Relaxed point defects in AgSi2AlAs4 (I-4)

Each is one defect in a periodic cell, named by the atoms that it adds and removes. Nearby atoms may have rearranged, and its site needn't be the most stable one. Unless it was free, the lattice is the bulk crystal's, which may come from another functional.

One interstitial H atom (Ag6Al6As24HSi12, charge +1), loosely relaxed in r2SCAN:
49
Lattice="2.8463 -8.539 -5.4985 2.8463 8.539 -5.4985 8.539 -2.8463 5.4985" pbc="T T T"
Al 5.754 -2.858 -8.247
Si 8.666 -0.061 -8.163
Al 5.635 2.9 -8.193
As 4.319 -4.362 -6.889
As 7.123 -1.309 -6.869
As 4.319 1.295 -6.867
Si 5.77 -5.654 -5.583
Ag 8.569 -2.857 -5.482
Ag 2.877 -2.824 -5.497
Si 5.737 0.01 -5.496
Ag 2.881 2.856 -5.495
H 3.862 -8.045 -4.765
As 7.02 -4.3 -4.103
As 12.692 -4.342 -4.053
As 4.425 -1.389 -4.129
As 10.108 -1.399 -4.11
As 7.044 1.399 -4.109
As 4.425 4.288 -4.112
As 4.601 -6.935 -3.938
Al 8.585 -5.69 -2.767
Si 5.718 -2.834 -2.755
Al 2.89 0.021 -2.797
Al 8.575 0.001 -2.752
Si 5.75 2.853 -2.754
Si 11.403 -2.843 -2.741
As 9.916 -9.761 -1.44
As 7.189 -7.197 -1.351
As 4.266 -4.14 -1.385
As 9.954 -4.149 -1.387
As 1.527 -1.55 -1.43
As 7.168 -1.531 -1.39
As 4.294 1.529 -1.412
As 9.969 1.542 -1.387
As 7.183 4.166 -1.379
Ag 11.065 5.424 -0.342
Si 8.555 -8.527 0.019
Ag 5.708 -5.671 0.009
Si 2.868 -2.848 0.006
Si 8.556 -2.841 -0.018
Ag 5.724 0.002 0.002
Si 8.564 2.838 -0.011
As 9.87 -7.118 1.372
As 7.263 -4.234 1.376
As 4.203 -1.46 1.374
As 9.87 -1.446 1.367
As 7.259 1.449 1.368
Si 8.559 -5.689 2.739
Al 5.729 -2.852 2.737
Si 8.588 0.019 2.718

One interstitial H atom (Ag6Al6As24HSi12, charge -1), loosely relaxed in r2SCAN:
49
Lattice="2.8463 -8.539 -5.4985 2.8463 8.539 -5.4985 8.539 -2.8463 5.4985" pbc="T T T"
Al 5.711 -2.87 -8.303
Si 8.628 -0.15 -8.217
As 4.215 -4.305 -6.967
As 4.377 1.362 -6.951
As 7.1 -1.385 -6.868
Ag 8.569 -2.901 -5.46
Si 5.704 -0.003 -5.544
Ag 2.876 2.816 -5.511
Ag 8.577 2.808 -5.479
Si 5.312 -5.466 -5.194
H 4.222 -4.764 -4.262
As 4.447 -7.332 -4.054
As 6.996 -4.294 -4.052
As 12.687 -4.311 -4.131
As 4.401 -1.388 -4.128
As 10.117 -1.399 -4.131
As 6.993 1.383 -4.119
As 4.428 4.276 -4.128
Al 3.057 -5.667 -2.907
Al 8.552 -5.718 -2.779
Si 11.433 -2.82 -2.756
Al 8.567 0.01 -2.777
Si 5.741 -2.799 -2.716
Al 2.933 0.054 -2.721
Si 5.655 2.792 -2.711
As 9.892 -4.083 -1.46
As 9.969 -9.865 -1.407
As 7.175 -7.271 -1.394
As 4.313 -4.16 -1.381
As 1.527 -1.556 -1.413
As 9.966 1.535 -1.398
As 7.158 4.132 -1.406
As 7.135 -1.442 -1.348
As 4.069 1.729 -1.325
Ag 11.323 -5.581 -0.067
Ag 5.552 0.111 -0.097
Ag 11.396 5.627 -0.051
Si 8.584 -8.549 -0.019
Si 2.888 -2.885 -0.017
Si 8.534 -2.811 -0.025
Si 8.54 2.83 -0.025
As 7.216 1.425 1.334
As 9.893 -7.143 1.353
As 7.298 -4.277 1.368
As 4.241 -1.523 1.369
As 9.866 -1.469 1.382
Si 8.606 -5.718 2.74
Al 5.755 -2.914 2.734
Si 8.547 0.003 2.705
